Relaxed structures: amorphous Hf50Al21Si18Nb11 oxide

A learned potential made each cell by melting and quenching, and DFT then relaxed it at 0 K.

A cell of the glass, with its volume free (Al7Hf17Nb3O64Si6), relaxed in r2SCAN+rVV10:
97
Lattice="10.7529 0 0 0 10.7529 0 0 0 10.7529" pbc="T T T"
Hf 2.274 4.456 0.033
Hf 9.892 8.41 0.08
O 8.584 1.037 0.49
Si 1.787 7.614 0.588
O 4.113 3.915 0.678
Al 5.838 4.001 0.797
O 6.014 2.208 0.861
O 2.119 2.39 0.902
Si 0.881 1.367 1.039
O 0.344 6.953 1.148
Al 7.842 5.61 1.277
O 8.472 7.276 1.272
Nb 5.473 9.214 1.368
Hf 4.028 1.815 1.473
O 5.755 7.372 1.501
O 4.033 10.488 1.454
Al 7.327 1.29 1.599
O 2.601 8.201 1.836
O 1.275 0.041 1.89
O 9.195 4.619 1.91
O 9.672 9.5 1.853
O 6.849 10.337 1.929
O 10.482 1.972 1.998
O 1.682 4.827 2.09
O 6.456 4.894 2.227
Hf 10.61 5.801 2.768
Al 8.628 8.432 2.834
O 7.791 2.389 2.951
O 4.805 2.836 3.126
Al 9.476 3.019 3.058
Hf 2.831 9.796 3.11
Hf 10.437 0.093 3.298
O 3.211 1.048 3.296
O 3.969 5.598 3.338
Hf 5.59 6.744 3.446
O 4.71 8.787 3.377
Si 2.515 5.026 3.487
O 9.648 7.208 3.737
O 7.27 7.915 3.813
O 10.33 4.218 4.102
O 8.797 9.948 4.131
Hf 6.426 3.61 4.168
O 1.54 6.194 4.178
O 1.013 9.753 4.268
O 10.067 1.756 4.407
O 2.293 3.671 4.401
O 7.004 5.511 4.501
Hf 3.708 2.213 4.889
O 3.354 9.787 5.195
O 5.697 1.689 5.297
Al 4.947 9.067 5.34
O 6.371 9.999 5.347
Hf 8.238 6.854 5.363
O 1.808 1.379 5.536
Hf 0.549 2.966 5.537
O 4.815 4.035 5.475
O 5.236 7.314 5.464
Si 7.935 10.064 5.522
O 7.708 3.265 5.752
Hf 1.398 6.402 6.19
O 8.28 0.663 6.346
O 10.141 6.952 6.286
Hf 1.665 10.207 6.287
O 8.406 8.75 6.404
O 0.876 4.64 6.6
Nb 6.859 1.859 6.723
O 3.281 6.106 6.889
O 3.549 2.416 7.037
O 7.623 6.356 7.132
O 1.3 8.25 7.135
O 10.549 10.235 7.055
Al 4.751 7.124 7.171
Hf 4.315 4.317 7.415
O 4.663 8.858 7.386
Nb 10.077 8.476 7.53
O 0.5 2.416 7.627
O 2.685 0.049 7.917
O 6.209 3.442 7.933
O 5.997 0.728 8.046
O 9.228 4.362 8.312
O 5.389 5.884 8.261
Hf 7.343 5.013 8.475
Hf 2.386 1.959 8.624
Si 10.248 3.197 8.713
Hf 4.585 10.399 8.773
O 9.17 1.945 8.935
O 3.05 3.88 8.991
O 9.665 7.449 9.054
O 9.326 9.933 9.521
O 3.738 1.198 9.937
O 0.553 3.65 9.882
Si 9.465 0.732 9.964
O 0.354 0.96 10.306
O 5.398 9.342 10.253
O 1.079 8.741 10.409
O 2.498 6.401 10.539
O 7.077 4.911 10.553

A cell of the glass, with its volume free (Al8Hf17Nb4O68Si6), relaxed in r2SCAN+rVV10:
103
Lattice="10.6716 0 0 0 10.6716 0 0 0 10.6716" pbc="T T T"
Hf 0.752 9.44 0.231
O 1.435 3.437 0.376
Al 3.813 9.062 0.448
Hf 2.224 1.628 0.452
O 8.417 1.753 0.464
Hf 7.738 8.452 0.531
O 5.648 9.761 0.49
O 0.381 0.76 0.681
Hf 5.234 6.222 0.727
Al 6.729 0.687 0.8
O 9.667 4.427 1.073
O 2.679 10.252 1.222
Nb 8.081 3.57 1.357
O 6.174 4.589 1.361
O 3.431 5.078 1.496
O 7.941 10.211 1.511
O 4.142 7.738 1.582
O 8.943 7.201 1.795
O 6.318 2.009 1.89
Hf 4.736 3.224 1.984
O 1.072 7.098 2.034
O 10.491 9.34 2.109
Hf 9.586 0.687 2.237
O 3.193 1.892 2.209
O 6.544 7.364 2.166
Si 10.345 7.751 2.411
Al 2.268 5.893 2.631
O 9.325 2.594 2.791
O 8.014 4.828 3.032
O 1.178 4.656 3.145
O 0.794 1.193 3.329
Hf 2.698 0.316 3.412
Hf 4.976 7.973 3.494
Nb 7.878 6.501 3.566
O 4.424 9.87 3.671
O 4.562 3.628 3.817
Hf 0.417 3.101 3.93
O 3.336 6.638 3.861
O 9.834 7.613 3.994
O 8.794 0.12 4.075
O 1.646 9.378 4.166
O 6.205 6.59 4.532
O 6.844 8.905 4.487
Si 7.662 10.235 5.04
O 3.314 0.909 5.177
Nb 0.507 8.457 5.194
O 7.355 3.179 5.252
O 2.007 3.263 5.35
Al 3.74 3.542 5.295
O 6.395 0.65 5.419
O 8.411 6.006 5.419
O 4.194 8.116 5.494
Si 3.209 6.778 5.644
O 1.575 7.021 5.613
O 10.135 3.465 5.66
Al 8.568 4.264 5.888
O 3.787 5.246 5.912
Hf 4.418 10.14 5.96
Si 6.455 2.207 6.123
O 4.928 2.8 6.416
Hf 7.072 7.648 6.357
O 8.214 9.504 6.399
O 0.018 9.48 6.561
O 1.244 1.379 7.179
Hf 1.05 3.371 7.171
O 5.829 9.054 7.22
O 0.601 5.299 7.345
O 2.683 9.703 7.374
O 6.17 6.238 7.457
O 3.24 6.992 7.455
O 6.937 1.967 7.644
O 8.377 4.141 7.614
O 4.79 0.533 7.698
O 8.456 7.374 7.821
Hf 4.401 5.342 7.906
Si 1.849 0.271 8.113
O 3.021 3.702 8.152
Hf 9.444 9.317 8.244
O 0.731 7.733 8.379
O 9.086 0.551 8.487
Al 2.567 8.23 8.524
Hf 4.742 2.379 8.685
Si 0.413 6.19 8.652
O 5.726 4.098 8.772
Hf 7.703 5.596 8.787
Hf 8.522 2.348 8.925
Nb 5.724 9.983 8.947
O 10.445 3.11 8.968
O 0.726 10.171 9.004
O 2.818 0.994 9.27
O 4.301 8.814 9.349
O 7.462 9.357 9.318
O 9.705 5.756 9.45
O 1.377 5.499 9.833
O 4.005 5.82 9.842
O 5.994 1.151 9.87
O 7.816 3.949 10.15
Al 0.018 4.31 10.32
O 6.785 6.82 10.264
O 2.287 8.33 10.316
O 9.619 8.687 10.321
Al 2.809 4.55 10.476
O 3.91 3 10.596

A cell of the glass, with its volume free (Al6Hf17Nb4O65Si6), relaxed in r2SCAN+rVV10:
98
Lattice="10.596 0 0 0 10.596 0 0 0 10.596" pbc="T T T"
O 2.105 7.694 0.005
Si 1.275 0.698 0.119
O 2.71 4.666 0.094
Hf 0.022 7.398 0.212
O 2.071 2.135 0.262
Hf 7.082 2.488 0.339
Hf 3.73 6.468 0.317
O 8.62 6.806 0.283
Hf 3.951 2.941 0.642
O 2.756 10.315 0.694
O 5.31 1.431 0.907
O 5.829 6.413 0.871
O 7.655 4.246 0.993
O 7.113 9.46 1.016
Nb 1.073 4.227 1.209
Hf 9.163 10.013 1.411
O 0.423 0.479 1.548
O 8.28 1.419 1.698
O 0.698 5.945 1.782
O 4.997 4.08 1.863
O 4.782 9.682 1.908
O 10.002 8.304 2.099
O 3.334 6.154 2.232
Si 3.207 10.015 2.244
O 2.509 3.487 2.423
O 10.556 3.142 2.515
Hf 6.87 5.325 2.466
O 7.435 7.339 2.712
O 2.399 8.788 2.855
Nb 6.365 8.978 2.896
O 2.968 0.753 3.092
Al 3.909 4.605 3.216
O 8.288 9.631 3.299
Hf 1.406 1.911 3.38
Hf 8.773 2.284 3.49
O 7.202 3.53 3.479
Hf 1.936 7.056 3.58
O 5.104 7.811 3.637
Nb 9.022 7.757 3.92
O 5.501 5.35 3.985
O 8.62 5.733 3.989
O 10.314 1.209 4.4
O 0.172 7.326 4.423
O 5.914 10.044 4.39
O 4.158 3.301 4.471
O 2.942 5.511 4.516
O 7.317 1.565 4.891
O 1.586 2.849 5.147
Hf 6.022 3.341 5.164
O 9.347 3.513 5.203
Hf 4.714 6.772 5.26
O 8.023 8.121 5.431
Si 6.25 0.489 5.53
Si 8.691 5.013 5.5
O 2.829 7.704 5.453
O 4.985 1.404 5.924
O 7.168 4.838 5.999
Hf 2.889 4.125 6.112
O 3.192 10.127 6.151
Hf 10.566 2.142 6.291
O 4.736 5.057 6.456
O 9.564 5.799 6.556
Si 2.43 8.798 6.614
O 5.62 7.835 6.719
O 6.853 10.441 6.91
O 0.883 9.01 6.959
O 1.702 5.258 7.067
Al 7.342 8.645 7.065
O 1.417 1.245 7.287
O 6.61 2.714 7.311
O 9.221 1.034 7.372
Hf 3.464 1.061 7.369
O 3.739 3.066 7.646
Al 0.136 5.407 7.76
O 8.869 8.877 7.84
Al 7.538 1.346 7.996
O 10.407 3.524 7.95
O 3.165 8.308 8.037
Hf 5.658 4.305 8.121
Hf 10.316 10.035 8.235
Al 4.869 7.772 8.382
O 7.305 5.296 8.809
O 6.616 8.198 8.894
O 4.135 0.105 8.992
O 4.771 6.103 9.047
O 0.09 6.316 9.219
O 8.331 2.657 9.318
Si 9.938 2.808 9.349
O 1.482 10.221 9.417
O 6.93 0.712 9.55
O 10.497 1.323 9.747
Al 2.85 9.158 9.733
O 5.399 3.388 9.895
Nb 7.07 6.654 10.005
O 4.464 8.424 10.146
O 9.901 9.246 10.261
O 10.408 3.849 10.5
Hf 5.531 10.248 10.505

A cell of the glass, with its volume free (Al8Hf17Nb4O68Si6), relaxed in r2SCAN+rVV10:
103
Lattice="10.6414 0 0 0 10.6414 0 0 0 10.6414" pbc="T T T"
Hf 8.066 6.447 0.079
O 1.314 10.376 0.177
Hf 9.833 10.152 0.448
Hf 8.94 2.708 0.472
O 3.681 9.274 0.475
Hf 1.246 5.875 0.807
O 4.44 1.12 0.98
O 0.387 3.787 1.048
Al 1.947 8.95 1.13
Al 1.193 2.172 1.165
O 9.958 6.326 1.207
O 10.286 1.353 1.25
O 7.096 2.002 1.257
O 4.484 5.982 1.416
O 6.265 4.287 1.873
O 2.276 7.381 1.938
O 0.16 8.974 1.998
O 7.509 6.846 2.071
O 8.411 9.675 2.07
Al 4.111 10.348 2.08
O 5.693 9.627 2.271
O 8.921 3.523 2.385
O 2.355 10.053 2.607
O 1.814 2.327 2.731
O 1.703 5.229 2.733
Hf 9.264 7.663 2.663
Hf 5.947 5.881 2.924
Si 7.095 9.914 2.963
Hf 7.108 2.952 3.077
Hf 0.053 4.169 3.122
O 4.179 0.589 3.721
Hf 2.868 6.663 3.723
O 6.978 0.735 3.761
O 9.928 5.949 3.803
Al 2.704 1.457 3.902
O 4.172 5.001 3.932
Hf 0.707 9.755 3.924
O 4.867 7.534 4.013
O 7.25 8.692 4.082
O 9.738 0.41 4.242
O 5.411 2.693 4.201
O 7.094 4.879 4.295
O 9.887 8.396 4.401
O 1.689 8.05 4.623
O 0.369 3.263 4.849
Al 5.485 0.923 4.867
O 8.406 2.756 4.879
Si 4.364 3.721 4.905
Si 5.953 8.311 5.02
O 1.609 0.653 5.079
O 3.004 2.804 5.138
Si 8.916 1.24 5.331
O 1.846 5.663 5.501
Hf 0.043 6.873 5.538
Al 8.097 4.385 5.641
O 5.48 9.785 5.633
Nb 1.165 2.291 6.189
O 6.494 7.361 6.199
O 5.013 4.221 6.26
O 9.396 5.383 6.333
O 7.803 0.702 6.378
O 5.279 1.549 6.554
O 10.081 1.452 6.585
O 3.936 6.751 6.577
Si 2.682 5.848 6.897
O 10.263 8.162 6.923
O 7.649 3.816 7.305
O 0.535 3.759 7.4
Al 5.385 7.001 7.521
Hf 5.898 10.489 7.602
O 2.97 4.464 7.773
O 1.681 6.738 7.843
O 2.046 1.792 7.894
Hf 5.749 3.348 7.859
O 7.711 9.724 8.132
Hf 8.796 0.96 8.292
Hf 9.36 4.612 8.321
O 5.289 8.626 8.3
Hf 9.142 8.458 8.447
O 2.424 9.249 8.429
O 5.603 5.483 8.459
O 6.761 1.625 8.691
O 8.647 6.495 8.722
O 4.506 0.634 8.986
Nb 1.708 3.694 9.016
Si 2.286 7.749 8.983
O 10.137 10.206 8.963
O 9.681 2.647 9.126
Hf 2.575 0.361 9.342
O 0.427 5.025 9.501
O 3.735 7.117 9.51
O 5.111 3.502 9.863
Al 5.033 8.48 10.124
O 8.29 4.487 10.226
O 8.381 0.786 10.337
O 2.058 2.236 10.285
Nb 4.685 5.359 10.304
O 1.32 7.699 10.3
O 2.756 4.847 10.352
O 6.119 7.008 10.418
O 6.171 9.927 10.388
O 8.951 8.326 10.52
Nb 5.961 1.069 10.561

A cell of the glass, with its volume free (Al7Hf17Nb3O66Si7), relaxed in r2SCAN+rVV10:
100
Lattice="10.7749 0 0 0 10.7749 0 0 0 10.7749" pbc="T T T"
O 4.799 2.933 0.048
O 6.128 5.204 0.057
O 10.706 2.148 0.217
O 7.822 2.742 0.334
O 1.853 0.072 0.714
O 8.094 6.598 0.753
O 2.971 8.479 0.772
O 8.847 0.191 0.941
Hf 0.788 3.905 1.009
O 9.708 4.692 1.038
Nb 10.77 10.604 0.979
Hf 10.146 6.816 1.125
O 5.588 8.005 1.063
O 3.822 5.085 1.165
Hf 7.745 4.585 1.329
O 10.653 8.865 1.374
O 1.142 5.89 1.665
Hf 7.149 1.115 1.8
Hf 2.814 6.977 2.019
O 6.127 2.76 2.277
O 2.126 3.22 2.321
Hf 4.229 3.383 2.451
O 5.598 0.047 2.617
O 7.618 9.276 2.843
Hf 5.631 8.607 2.88
O 0.114 0.437 2.962
O 9.513 7.01 3.119
O 7.914 4.451 3.247
O 3.496 1.563 3.252
O 1.649 7.944 3.334
O 8.435 1.39 3.393
O 10.525 3.179 3.42
O 4.283 7.115 3.393
Si 4.603 0.532 3.823
Hf 1.384 2.082 3.856
O 6.755 7.193 3.892
Si 9.639 0.494 4.032
O 4.521 4.475 3.964
Nb 8.485 8.122 4.075
O 4.062 9.803 4.177
Hf 8.794 3.261 4.523
Si 1.266 7.451 4.813
O 1.251 5.87 4.943
O 9.082 10.015 4.851
Hf 5.361 5.981 5.022
O 5.262 1.226 5.083
O 1.998 0.54 5.298
O 10.227 1.392 5.276
O 10.558 8.02 5.311
O 1.516 3.142 5.586
Al 2.939 9.854 5.553
O 2.368 8.202 5.809
O 6.831 4.914 5.874
O 9.667 4.285 5.978
Al 0.649 4.66 5.997
O 8.219 7.657 5.967
O 7.823 1.976 6.074
O 5.518 7.88 6.142
Al 6.275 1.184 6.446
O 3.954 5.999 6.504
Si 9.812 7.883 6.806
O 7.013 10.406 6.815
Hf 9.022 0.447 6.95
Hf 1.216 1.595 6.948
O 3.743 9.841 7.131
Hf 8.051 4.952 7.443
O 9.656 6.353 7.364
Nb 3.834 7.656 7.402
O 0.322 10.571 7.389
Hf 6.944 8.462 7.464
O 9.033 9.18 7.533
O 1.169 5.012 7.653
O 10.234 2.105 7.82
O 0.396 8.083 7.799
O 5.355 1.355 7.982
O 2.632 1.529 8.194
Al 3.895 0.351 8.352
O 7.254 6.513 8.401
O 7.355 3.39 8.577
Si 0.422 9.473 8.62
Al 10.699 5.85 8.717
O 2.74 6.919 8.68
O 5.225 8 8.708
Al 2.522 5.16 8.784
O 8.25 0.946 8.898
O 9.552 4.537 9.029
O 4.173 4.77 9.112
O 1.877 9.479 9.307
Hf 6.266 2.099 9.632
Hf 9.381 2.668 9.556
O 7.517 8.898 9.61
O 10.189 10.065 9.817
O 4.063 10.535 9.987
O 1.574 4.483 10.104
O 10.666 6.919 10.059
Al 8.192 10.407 10.117
Hf 6.602 7.258 10.296
Si 4.646 4.551 10.607
Si 2.791 9.795 10.618
O 6.593 0.451 10.741

A cell of the glass, with its volume free (Al6Hf17Nb4O65Si6), relaxed in r2SCAN+rVV10:
98
Lattice="10.7683 0 0 0 10.7683 0 0 0 10.7683" pbc="T T T"
Hf 4.626 6.021 0.077
O 10.653 0.068 0.353
O 0.369 5.529 0.411
O 4.403 3.929 0.507
O 9.162 7.728 0.51
O 10.441 2.943 0.652
O 3.72 9.167 0.759
O 8.71 5.144 1.217
O 7.949 1.014 1.346
O 2.973 6.509 1.288
Nb 1.29 7.16 1.285
Hf 7.637 6.714 1.508
O 5.957 10.357 1.597
Hf 9.952 1.298 1.699
Nb 3.281 2.896 1.772
O 5.677 5.981 1.801
O 3.614 1.103 2.001
O 1.682 3.825 2.029
Al 4.186 10.248 1.989
Hf 10.394 4.502 2.13
O 1.156 8.834 2.13
O 0.311 6.394 2.81
O 9.191 10.292 2.938
O 9.439 2.817 3.028
O 4.595 3.66 3.034
Nb 7.259 10.748 3.023
O 0.628 0.848 3.087
O 7.185 4.106 3.403
O 7.494 6.915 3.489
O 4.186 9.562 3.532
Hf 0.218 9.647 3.617
Hf 5.724 5.351 3.696
O 6.763 1.374 3.92
Si 8.553 3.67 4.123
O 9.605 4.936 4.093
O 2.679 2.329 4.251
Al 1.342 1.37 4.616
O 2.798 7.502 4.623
Al 3.989 3.269 4.66
Al 10.454 6.381 4.691
O 5.307 7.459 4.687
Si 4.092 8.504 4.697
O 7.294 9.607 4.663
O 3.781 5.044 4.878
O 0 8.172 4.905
O 1.626 10.332 5.011
O 1.14 5.674 5.433
O 8.35 2.965 5.511
Si 2.664 6.1 5.454
O 6.489 5.411 5.622
Hf 7.155 7.319 5.638
O 0.195 1.884 5.768
O 5.243 3.115 5.815
O 9.099 6.899 5.974
Al 6.835 2.435 6.136
O 3.912 9.381 6.088
Si 7.744 10.261 6.139
O 9.382 10.263 6.199
Si 2.406 9.896 6.428
O 6.964 0.783 6.63
O 3.314 6.144 7
Hf 10.286 8.359 6.98
O 7.261 8.969 7.006
O 1.645 8.598 7.093
O 2.235 0.563 7.153
Hf 5.277 4.92 7.239
Hf 10.683 1.129 7.495
O 6.931 3.591 7.591
O 6.174 6.837 7.568
O 0.237 6.656 8.024
O 9.095 2.005 8.334
O 4.167 3.01 8.279
O 10.624 9.979 8.349
Hf 2.155 6.916 8.521
O 1.14 2.262 8.659
O 9.007 7.921 8.674
Hf 3.055 1.429 8.918
Hf 6.958 8.137 8.922
Nb 8.24 3.566 8.971
O 10.154 4.274 9.092
O 3.053 10.185 9.202
O 5.364 4.967 9.277
O 8.022 5.463 9.271
O 2.359 5.248 9.526
O 3.844 7.615 9.519
O 5.588 9.594 9.577
Hf 9.809 6.227 9.682
Al 5.174 3.19 9.798
O 8.01 10.007 9.838
Si 4.037 9.204 9.967
O 4.891 1.377 10.081
O 6.992 2.69 10.143
Hf 1.09 3.708 10.115
Hf 9.934 9.366 10.134
O 0.867 7.866 10.235
Hf 6.654 0.514 10.59
O 6.381 7.221 10.629
O 2.492 2.345 10.713
